Relaxed crystal structures

Ca5Si2 (C2/c), no spin, relaxed in r2SCAN:
{"group": "C2/c", "cell": {"a": 16.268, "b": 6.897, "c": 7.685, "beta": 95.83}, "sites": [["Ca", "8f", 0.0889, 0.128, 0.4232], ["Ca", "8f", 0.2222, 0.557, 0.3157], ["Ca", "4e", 0, 0.5633, 0.25], ["Si", "8f", 0.1054, 0.2751, 0.0628]]}

CaPb7 (P4/mmm), relaxed in r2SCAN:
{"group": "P4/mmm", "cell": {"a": 4.944, "c": 10.018}, "sites": [["Ca", "1a", 0, 0, 0], ["Pb", "1c", 0.5, 0.5, 0], ["Pb", "4i", 0, 0.5, 0.2505], ["Pb", "1b", 0, 0, 0.5], ["Pb", "1d", 0.5, 0.5, 0.5]]}

BaGe3 (I4/mmm), no spin, relaxed in r2SCAN:
{"group": "I4/mmm", "cell": {"a": 7.811, "c": 12.882}, "sites": [["Ba", "4e", 0, 0, 0.1751], ["Ba", "4d", 0, 0.5, 0.25], ["Ge", "8i", 0.3412, 0, 0], ["Ge", "16m", 0.3189, 0.3189, 0.0977]]}

Pb (Fm-3m), relaxed in PBEsol:
{"group": "Fm-3m", "cell": {"a": 4.936}, "sites": [["Pb", "4a", 0, 0, 0]]}
